Relaxed crystal structures

LaHf4Mo2 (Immm), relaxed in r2SCAN:
{"group": "Immm", "cell": {"a": 3.296, "b": 3.427, "c": 27.902}, "sites": [["La", "2a", 0, 0, 0], ["Hf", "4j", 0.5, 0, 0.2888], ["Hf", "4j", 0.5, 0, 0.3983], ["Mo", "4j", 0.5, 0, 0.1553]]}

LaHf4Mo2 (P4/nmm), relaxed in r2SCAN:
{"group": "P4/nmm", "origin": 2, "cell": {"a": 3.389, "c": 133.731}, "sites": [["La", "2c", 0.25, 0.25, 0.0109], ["La", "2c", 0.25, 0.25, 0.9674], ["La", "2c", 0.25, 0.25, 0.0545], ["La", "2c", 0.25, 0.25, 0.9245], ["La", "2c", 0.25, 0.25, 0.0981], ["Hf", "2c", 0.25, 0.25, 0.882], ["Mo", "2c", 0.25, 0.25, 0.1294], ["Hf", "2c", 0.25, 0.25, 0.8592], ["Hf", "2c", 0.25, 0.25, 0.1568], ["Mo", "2c", 0.25, 0.25, 0.8317], ["Hf", "2c", 0.25, 0.25, 0.1797], ["Hf", "2c", 0.25, 0.25, 0.8042], ["Mo", "2c", 0.25, 0.25, 0.2073], ["Hf", "2c", 0.25, 0.25, 0.7813], ["Hf", "2c", 0.25, 0.25, 0.2349], ["Mo", "2c", 0.25, 0.25, 0.7537], ["Hf", "2c", 0.25, 0.25, 0.2578], ["Hf", "2c", 0.25, 0.25, 0.7261], ["Mo", "2c", 0.25, 0.25, 0.2854], ["Hf", "2c", 0.25, 0.25, 0.7032], ["Hf", "2c", 0.25, 0.25, 0.3129], ["Mo", "2c", 0.25, 0.25, 0.6756], ["Hf", "2c", 0.25, 0.25, 0.3359], ["Hf", "2c", 0.25, 0.25, 0.648], ["Mo", "2c", 0.25, 0.25, 0.3635], ["Hf", "2c", 0.25, 0.25, 0.6251], ["Hf", "2c", 0.25, 0.25, 0.391], ["Mo", "2c", 0.25, 0.25, 0.5976], ["Hf", "2c", 0.25, 0.25, 0.4139], ["Hf", "2c", 0.25, 0.25, 0.57], ["Mo", "2c", 0.25, 0.25, 0.4415], ["Hf", "2c", 0.25, 0.25, 0.5471], ["Hf", "2c", 0.25, 0.25, 0.469], ["Mo", "2c", 0.25, 0.25, 0.5195], ["Hf", "2c", 0.25, 0.25, 0.4919]]}

LaHf4Mo2 (Pm), relaxed in r2SCAN:
{"group": "Pm", "cell": {"a": 5.415, "b": 5.204, "c": 56.827, "beta": 89.62}, "sites": [["Mo", "1b", 0.25, 0.5, 0], ["Mo", "1b", 0.7601, 0.5, 0], ["Mo", "2c", 0.5024, 0.2464, 0.0318], ["Mo", "1a", 0.2496, 0, 0.0656], ["Mo", "1a", 0.7504, 0, 0.0655], ["Mo", "2c", -0.0023, 0.2495, 0.099], ["Mo", "1b", 0.2457, 0.5, 0.1324], ["Mo", "1b", 0.7453, 0.5, 0.1324], ["Mo", "2c", 0.4931, 0.2497, 0.1659], ["Mo", "1a", 0.2415, 0, 0.1993], ["Mo", "1a", 0.7407, 0, 0.1994], ["Mo", "2c", -0.011, 0.2501, 0.2324], ["Mo", "1b", 0.2378, 0.5, 0.2658], ["Mo", "1b", 0.7333, 0.5, 0.2658], ["Mo", "2c", 0.4775, 0.2364, 0.3007], ["Hf", "1a", 0.0035, 0, 0.0157], ["Hf", "1b", 0.0012, 0.5, 0.0493], ["Hf", "1b", 0.4988, 0.5, 0.0823], ["Hf", "1a", 0.4965, 0, 0.1158], ["Hf", "1a", -0.0057, 0, 0.1491], ["Hf", "1b", -0.008, 0.5, 0.1825], ["Hf", "1b", 0.4893, 0.5, 0.216], ["Hf", "1a", 0.4885, 0, 0.2501], ["Hf", "1a", -0.0085, 0, 0.2811], ["Hf", "1b", -0.0326, 0.5, 0.3123], ["Hf", "1a", 0.1024, 0, 0.3366], ["Hf", "1b", 0.4421, 0.5, 0.3435], ["Hf", "1a", 0.6109, 0, 0.3659], ["Hf", "1b", -0.054, 0.5, 0.3686], ["Hf", "1a", 0.116, 0, 0.3942], ["Hf", "1b", 0.4564, 0.5, 0.3967], ["Hf", "1a", 0.6188, 0, 0.4227], ["Hf", "1b", -0.0427, 0.5, 0.4239], ["Hf", "1a", 0.1185, 0, 0.451], ["Hf", "1b", 0.4573, 0.5, 0.4519], ["Hf", "1a", 0.6183, 0, 0.4794], ["Hf", "1b", -0.0429, 0.5, 0.4798], ["Hf", "1a", 0.1177, 0, 0.5076], ["Hf", "1b", 0.4564, 0.5, 0.5079], ["Hf", "1a", 0.6164, 0, 0.5357], ["Hf", "1b", -0.0452, 0.5, 0.5359], ["Hf", "1a", 0.1149, 0, 0.5638], ["Hf", "1b", 0.4532, 0.5, 0.5639], ["Hf", "1a", 0.6129, 0, 0.5919], ["Hf", "1b", -0.048, 0.5, 0.5919], ["Hf", "1a", 0.1108, 0, 0.62], ["Hf", "1b", 0.4505, 0.5, 0.6201], ["Hf", "1a", 0.6091, 0, 0.6483], ["Hf", "1b", -0.0517, 0.5, 0.6483], ["Hf", "1a", 0.1069, 0, 0.6763], ["Hf", "1b", 0.4465, 0.5, 0.6763], ["Hf", "1a", 0.6088, 0, 0.7041], ["Hf", "1b", -0.0592, 0.5, 0.7041], ["Hf", "1a", 0.1005, 0, 0.7303], ["Hf", "1b", 0.4455, 0.5, 0.7302], ["La", "1a", 0.537, 0, 0.7686], ["La", "1b", 0.0038, 0.5, 0.7686], ["La", "1a", 0.0221, 0, 0.817], ["La", "1b", 0.5129, 0.5, 0.8172], ["La", "1a", 0.5148, 0, 0.8636], ["La", "1b", 0.0136, 0.5, 0.8642], ["La", "1a", 0.0117, 0, 0.9091], ["La", "1b", 0.5106, 0.5, 0.9104], ["La", "1a", 0.5065, 0, 0.9725], ["La", "1b", 0.0067, 0.5, 0.96]]}

LaHf4Mo2 (P4/nmm), relaxed in r2SCAN:
{"group": "P4/nmm", "origin": 2, "cell": {"a": 3.317, "c": 137.898}, "sites": [["La", "2c", 0.25, 0.25, 0.0108], ["La", "2c", 0.25, 0.25, 0.9674], ["La", "2c", 0.25, 0.25, 0.054], ["La", "2c", 0.25, 0.25, 0.9251], ["La", "2c", 0.25, 0.25, 0.0972], ["Hf", "2c", 0.25, 0.25, 0.8829], ["Mo", "2c", 0.25, 0.25, 0.1281], ["Hf", "2c", 0.25, 0.25, 0.8598], ["Mo", "2c", 0.25, 0.25, 0.1525], ["Hf", "2c", 0.25, 0.25, 0.8357], ["Mo", "2c", 0.25, 0.25, 0.1762], ["Hf", "2c", 0.25, 0.25, 0.8117], ["Mo", "2c", 0.25, 0.25, 0.2002], ["Hf", "2c", 0.25, 0.25, 0.7878], ["Mo", "2c", 0.25, 0.25, 0.2242], ["Hf", "2c", 0.25, 0.25, 0.7638], ["Mo", "2c", 0.25, 0.25, 0.2481], ["Hf", "2c", 0.25, 0.25, 0.7398], ["Mo", "2c", 0.25, 0.25, 0.2721], ["Hf", "2c", 0.25, 0.25, 0.7159], ["Mo", "2c", 0.25, 0.25, 0.2961], ["Hf", "2c", 0.25, 0.25, 0.6919], ["Mo", "2c", 0.25, 0.25, 0.3199], ["Hf", "2c", 0.25, 0.25, 0.6679], ["Mo", "2c", 0.25, 0.25, 0.3443], ["Hf", "2c", 0.25, 0.25, 0.6447], ["Hf", "2c", 0.25, 0.25, 0.3706], ["Hf", "2c", 0.25, 0.25, 0.6144], ["Hf", "2c", 0.25, 0.25, 0.4008], ["Hf", "2c", 0.25, 0.25, 0.5839], ["Hf", "2c", 0.25, 0.25, 0.4314], ["Hf", "2c", 0.25, 0.25, 0.5534], ["Hf", "2c", 0.25, 0.25, 0.4619], ["Hf", "2c", 0.25, 0.25, 0.5229], ["Hf", "2c", 0.25, 0.25, 0.4924]]}

LaHf4Mo2 (Cmmm), relaxed in r2SCAN:
{"group": "Cmmm", "cell": {"a": 3.349, "b": 207.644, "c": 4.82}, "sites": [["La", "2a", 0, 0, 0], ["La", "4i", 0, 0.0199, 0], ["La", "4i", 0, 0.0397, 0], ["La", "4j", 0, 0.4899, 0.5], ["La", "4j", 0, 0.4698, 0.5], ["La", "4j", 0, 0.4488, 0.5], ["Hf", "4i", 0, 0.0573, 0], ["Hf", "4j", 0, 0.0667, 0.5], ["Mo", "4i", 0, 0.0778, 0], ["Hf", "4j", 0, 0.0922, 0.5], ["Hf", "4i", 0, 0.1021, 0], ["Mo", "4j", 0, 0.1131, 0.5], ["Hf", "4i", 0, 0.1277, 0], ["Hf", "4j", 0, 0.1376, 0.5], ["Mo", "4i", 0, 0.1486, 0], ["Hf", "4j", 0, 0.1631, 0.5], ["Hf", "4i", 0, 0.173, 0], ["Mo", "4j", 0, 0.184, 0.5], ["Hf", "4i", 0, 0.1985, 0], ["Hf", "4j", 0, 0.2084, 0.5], ["Mo", "4i", 0, 0.2194, 0], ["Hf", "4j", 0, 0.234, 0.5], ["Hf", "4i", 0, 0.2439, 0], ["Mo", "4j", 0, 0.2549, 0.5], ["Hf", "4i", 0, 0.2694, 0], ["Hf", "4j", 0, 0.2793, 0.5], ["Mo", "4i", 0, 0.2903, 0], ["Hf", "4j", 0, 0.3048, 0.5], ["Hf", "4i", 0, 0.3147, 0], ["Mo", "4j", 0, 0.3258, 0.5], ["Hf", "4i", 0, 0.3403, 0], ["Hf", "4j", 0, 0.3502, 0.5], ["Mo", "4i", 0, 0.3612, 0], ["Hf", "4j", 0, 0.3757, 0.5], ["Hf", "4i", 0, 0.3856, 0], ["Mo", "4j", 0, 0.3966, 0.5], ["Hf", "4i", 0, 0.4111, 0], ["Hf", "4j", 0, 0.4211, 0.5], ["Mo", "4i", 0, 0.432, 0]]}

LaHf4Mo2 (P3), relaxed in r2SCAN:
{"group": "P3", "cell": {"a": 5.439, "c": 66.421}, "sites": [["Mo", "3d", 0.4996, -0.0009, 0], ["Hf", "1a", 0, 0, 0.0246], ["Mo", "1c", "2/3", "1/3", 0.0327], ["Hf", "1b", "1/3", "2/3", 0.0403], ["Mo", "3d", 0.8336, 0.6673, 0.0646], ["Hf", "1b", "1/3", "2/3", 0.089], ["Mo", "1a", 0, 0, 0.0967], ["Hf", "1c", "2/3", "1/3", 0.1043], ["Mo", "3d", 0.1688, 0.3376, 0.1294], ["Hf", "1c", "2/3", "1/3", 0.1497], ["Hf", "1a", 0, 0, 0.1696], ["Hf", "1b", "1/3", "2/3", 0.1696], ["Hf", "1c", "2/3", "1/3", 0.1895], ["Mo", "3d", 0.1687, 0.3375, 0.2098], ["Hf", "1c", "2/3", "1/3", 0.2348], ["Mo", "1a", 0, 0, 0.2426], ["Hf", "1b", "1/3", "2/3", 0.2502], ["Mo", "3d", 0.8334, 0.667, 0.2746], ["Hf", "1b", "1/3", "2/3", 0.2988], ["Mo", "1c", "2/3", "1/3", 0.3065], ["Hf", "1a", 0, 0, 0.3149], ["Mo", "3d", 0.4984, -0.0026, 0.3388], ["Hf", "1a", 0, 0, 0.3634], ["Hf", "1b", "1/3", "2/3", 0.3754], ["Hf", "1c", "2/3", "1/3", 0.3758], ["Hf", "3d", 0.3215, -0.0024, 0.4118], ["Hf", "1a", 0, 0, 0.45], ["Hf", "1b", "1/3", "2/3", 0.4504], ["Hf", "1c", "2/3", "1/3", 0.4502], ["Hf", "3d", 0.3334, 0.0006, 0.4884], ["Hf", "1a", 0, 0, 0.5271], ["Hf", "1b", "1/3", "2/3", 0.527], ["Hf", "1c", "2/3", "1/3", 0.5271], ["Hf", "3d", 0.333, -0.0004, 0.5654], ["Hf", "1a", 0, 0, 0.604], ["Hf", "1b", "1/3", "2/3", 0.604], ["Hf", "1c", "2/3", "1/3", 0.604], ["Hf", "3d", 0.3335, -0.0001, 0.6423], ["Hf", "1a", 0, 0, 0.6811], ["Hf", "1b", "1/3", "2/3", 0.6814], ["Hf", "1c", "2/3", "1/3", 0.6812], ["Hf", "3d", 0.3327, -0.005, 0.7184], ["La", "1a", 0, 0, 0.7603], ["La", "1c", "2/3", "1/3", 0.7602], ["La", "1b", "1/3", "2/3", 0.7873], ["La", "1a", 0, 0, 0.8167], ["La", "1c", "2/3", "1/3", 0.8174], ["La", "1b", "1/3", "2/3", 0.8474], ["La", "1a", 0, 0, 0.8744], ["La", "1c", "2/3", "1/3", 0.8778], ["La", "1b", "1/3", "2/3", 0.9034], ["La", "1a", 0, 0, 0.9278], ["La", "1c", "2/3", "1/3", 0.9544], ["Hf", "1b", "1/3", "2/3", 0.9635], ["Hf", "1a", 0, 0, 0.9779]]}

LaHf4Mo2 (Pm), relaxed in r2SCAN:
{"group": "Pm", "cell": {"a": 5.42, "b": 5.219, "c": 61.54, "beta": 91.37}, "sites": [["Mo", "2c", 0, 0.2465, 0], ["Mo", "1b", 0.2536, 0.5, 0.0303], ["Mo", "1b", 0.754, 0.5, 0.0311], ["Mo", "2c", 0.5174, 0.2497, 0.0616], ["Mo", "1a", 0.2765, 0, 0.0922], ["Mo", "1a", 0.7765, 0, 0.0924], ["Mo", "2c", 0.0346, 0.2498, 0.1231], ["Mo", "1b", 0.293, 0.5, 0.1539], ["Mo", "1b", 0.7931, 0.5, 0.154], ["Mo", "2c", 0.5515, 0.2498, 0.1848], ["Mo", "1a", 0.3106, 0, 0.2156], ["Mo", "1a", 0.8097, 0, 0.2156], ["Mo", "2c", 0.0687, 0.2501, 0.2461], ["Mo", "1b", 0.3283, 0.5, 0.2769], ["Mo", "1b", 0.8237, 0.5, 0.2769], ["Mo", "2c", 0.5791, 0.2361, 0.3091], ["Hf", "1b", 0.4765, 0.5, 0.9867], ["Hf", "1a", 0.5073, 0, 0.0164], ["Hf", "1a", 0.0141, 0, 0.046], ["Hf", "1b", 0.0216, 0.5, 0.0769], ["Hf", "1b", 0.5299, 0.5, 0.1077], ["Hf", "1a", 0.5388, 0, 0.1386], ["Hf", "1a", 0.0475, 0, 0.1693], ["Hf", "1b", 0.0557, 0.5, 0.2001], ["Hf", "1b", 0.5636, 0.5, 0.231], ["Hf", "1a", 0.5738, 0, 0.2624], ["Hf", "1a", 0.0869, 0, 0.291], ["Hf", "1b", 0.0726, 0.5, 0.3198], ["Hf", "1a", 0.2158, 0, 0.3421], ["Hf", "1b", 0.5572, 0.5, 0.3485], ["Hf", "1a", 0.7337, 0, 0.3691], ["Hf", "1b", 0.0692, 0.5, 0.3717], ["Hf", "1a", 0.2478, 0, 0.3952], ["Hf", "1b", 0.5885, 0.5, 0.3975], ["Hf", "1a", 0.7596, 0, 0.4215], ["Hf", "1b", 0.0982, 0.5, 0.4227], ["Hf", "1a", 0.2687, 0, 0.4476], ["Hf", "1b", 0.6072, 0.5, 0.4485], ["Hf", "1a", 0.7776, 0, 0.4738], ["Hf", "1b", 0.1157, 0.5, 0.4742], ["Hf", "1a", 0.286, 0, 0.4998], ["Hf", "1b", 0.6241, 0.5, 0.5001], ["Hf", "1a", 0.7937, 0, 0.5258], ["Hf", "1b", 0.1317, 0.5, 0.526], ["Hf", "1a", 0.3012, 0, 0.5517], ["Hf", "1b", 0.639, 0.5, 0.5518], ["Hf", "1a", 0.8085, 0, 0.5776], ["Hf", "1b", 0.1464, 0.5, 0.5777], ["Hf", "1a", 0.3153, 0, 0.6035], ["Hf", "1b", 0.654, 0.5, 0.6036], ["Hf", "1a", 0.8222, 0, 0.6295], ["Hf", "1b", 0.1612, 0.5, 0.6295], ["Hf", "1a", 0.3294, 0, 0.6555], ["Hf", "1b", 0.6682, 0.5, 0.6555], ["Hf", "1a", 0.8359, 0, 0.6814], ["Hf", "1b", 0.1757, 0.5, 0.6814], ["Hf", "1a", 0.3466, 0, 0.7071], ["Hf", "1b", 0.6791, 0.5, 0.7071], ["Hf", "1a", 0.8466, 0, 0.7312], ["Hf", "1b", 0.1922, 0.5, 0.7312], ["La", "1a", 0.2934, 0, 0.7666], ["La", "1b", 0.7651, 0.5, 0.7666], ["La", "1a", 0.7936, 0, 0.8107], ["La", "1b", 0.288, 0.5, 0.8104], ["La", "1a", 0.3018, 0, 0.8536], ["La", "1b", 0.8028, 0.5, 0.8537], ["La", "1a", 0.8123, 0, 0.8963], ["La", "1b", 0.3125, 0.5, 0.8959], ["La", "1a", 0.2912, 0, 0.9429], ["La", "1b", 0.8641, 0.5, 0.9404], ["La", "1a", 0.7707, 0, 0.9663]]}

LaHf4Mo2 (Cmmm), relaxed in r2SCAN:
{"group": "Cmmm", "cell": {"a": 3.3, "b": 209.845, "c": 4.841}, "sites": [["La", "2c", 0.5, 0, 0.5], ["La", "4i", 0, 0.01, 0], ["La", "4j", 0, 0.4802, 0.5], ["La", "4i", 0, 0.0301, 0], ["La", "4j", 0, 0.4605, 0.5], ["La", "4i", 0, 0.0505, 0], ["Hf", "4j", 0, 0.0698, 0.5], ["Hf", "4i", 0, 0.0788, 0], ["Hf", "4j", 0, 0.0962, 0.5], ["Hf", "4i", 0, 0.1053, 0], ["Hf", "4j", 0, 0.1224, 0.5], ["Hf", "4i", 0, 0.132, 0], ["Mo", "4j", 0, 0.143, 0.5], ["Mo", "4i", 0, 0.1558, 0], ["Hf", "4j", 0, 0.1666, 0.5], ["Hf", "4i", 0, 0.1768, 0], ["Mo", "4j", 0, 0.1876, 0.5], ["Mo", "4i", 0, 0.2005, 0], ["Hf", "4j", 0, 0.2114, 0.5], ["Hf", "4i", 0, 0.2215, 0], ["Mo", "4j", 0, 0.2324, 0.5], ["Mo", "4i", 0, 0.2453, 0], ["Hf", "4j", 0, 0.2561, 0.5], ["Hf", "4i", 0, 0.2663, 0], ["Mo", "4j", 0, 0.2771, 0.5], ["Mo", "4i", 0, 0.29, 0], ["Hf", "4j", 0, 0.3009, 0.5], ["Hf", "4i", 0, 0.311, 0], ["Mo", "4j", 0, 0.3219, 0.5], ["Mo", "4i", 0, 0.3348, 0], ["Hf", "4j", 0, 0.3456, 0.5], ["Hf", "4i", 0, 0.3558, 0], ["Mo", "4j", 0, 0.3666, 0.5], ["Hf", "4i", 0, 0.3814, 0], ["Hf", "4j", 0, 0.3907, 0.5], ["Hf", "4i", 0, 0.408, 0], ["Hf", "4j", 0, 0.417, 0.5], ["Hf", "4i", 0, 0.4343, 0], ["Hf", "4j", 0, 0.4429, 0.5]]}

LaHf4Mo2 (C2/m), relaxed in r2SCAN:
{"group": "C2/m", "cell": {"a": 10.321, "b": 4.798, "c": 37.116, "beta": 91.06}, "sites": [["La", "4i", 0.01, 0, 0.4384], ["La", "4i", 0.2985, 0, 0.5865], ["La", "4i", 0.3482, 0, 0.4829], ["Hf", "4i", 0.0049, 0, 0.7349], ["Hf", "4i", 0.1055, 0, 0.3486], ["Hf", "4i", 0.1019, 0, 0.9697], ["Hf", "4i", 0.1026, 0, 0.8183], ["Hf", "4i", 0.1991, 0, 0.053], ["Hf", "4i", 0.2008, 0, 0.6686], ["Hf", "4i", 0.2964, 0, 0.1363], ["Hf", "4i", 0.3004, 0, 0.286], ["Hf", "4i", 0.3052, 0, 0.7565], ["Hf", "4i", 0.4032, 0, 0.841], ["Hf", "4i", 0.4088, 0, 0.3718], ["Hf", "4i", 0.4996, 0, 0.0757], ["Mo", "4i", 0.0189, 0, 0.1152], ["Mo", "4i", 0.1745, 0, 0.2029], ["Mo", "4i", 0.2231, 0, 0.9031], ["Mo", "4i", 0.3789, 0, 0.9909], ["Mo", "4i", 0.4164, 0, 0.2204], ["Mo", "4i", 0.4502, 0, 0.6913]]}

LaHf4Mo2 (C2/m), no spin, relaxed in r2SCAN:
{"group": "C2/m", "cell": {"a": 10.302, "b": 4.78, "c": 61.884, "beta": 91.09}, "sites": [["Mo", "4i", 0.6213, 0, 0.0059], ["Hf", "4i", 0.8965, 0, 0.0171], ["Hf", "4i", 0.1982, 0, 0.0316], ["Hf", "4i", 0.4866, 0, 0.0468], ["Hf", "4i", 0.7883, 0, 0.0612], ["Mo", "4i", 0.064, 0, 0.0723], ["Mo", "4i", 0.3063, 0, 0.0842], ["Hf", "4i", 0.5815, 0, 0.0954], ["Hf", "4i", 0.8831, 0, 0.11], ["Hf", "4i", 0.1715, 0, 0.1251], ["Hf", "4i", 0.4726, 0, 0.1394], ["Mo", "4i", 0.7504, 0, 0.1508], ["Mo", "4i", 0.9931, 0, 0.1622], ["Hf", "4i", 0.2678, 0, 0.1747], ["Hf", "4i", 0.5702, 0, 0.1885], ["Hf", "4i", 0.8692, 0, 0.2022], ["Mo", "4i", 0.1473, 0, 0.2149], ["Mo", "4i", 0.3895, 0, 0.2259], ["Hf", "4i", 0.667, 0, 0.2385], ["Hf", "4i", 0.9673, 0, 0.2522], ["Hf", "4i", 0.2677, 0, 0.2659], ["Mo", "4i", 0.5448, 0, 0.2786], ["Mo", "4i", 0.7866, 0, 0.2892], ["Hf", "4i", 0.0654, 0, 0.3029], ["Hf", "4i", 0.3655, 0, 0.316], ["Hf", "4i", 0.6705, 0, 0.3286], ["Mo", "4i", 0.9206, 0, 0.3421], ["Hf", "4i", 0.1698, 0, 0.356], ["Hf", "4i", 0.4759, 0, 0.3662], ["Hf", "4i", 0.7805, 0, 0.3801], ["La", "4i", 0.071, 0, 0.4053], ["La", "4i", 0.3782, 0, 0.4196], ["La", "4i", 0.7206, 0, 0.4475], ["La", "4i", 0.0257, 0, 0.4684], ["La", "4i", 0.3439, 0, 0.4946]]}

Hf2Mo (C2/m), relaxed in r2SCAN:
{"group": "C2/m", "cell": {"a": 10.192, "b": 4.742, "c": 5.889, "beta": 124.06}, "sites": [["Mo", "4i", 0.1459, 0, 0.0762], ["Hf", "4i", 0.4663, 0, 0.2193], ["Hf", "4i", 0.8246, 0, 0.4018]]}

Hf2Mo (Cmcm), relaxed in r2SCAN:
{"group": "Cmcm", "cell": {"a": 4.814, "b": 14.765, "c": 3.323}, "sites": [["Mo", "4c", 0, 0.0687, 0.25], ["Hf", "4c", 0, 0.4135, 0.25], ["Hf", "4c", 0, 0.7737, 0.25]]}
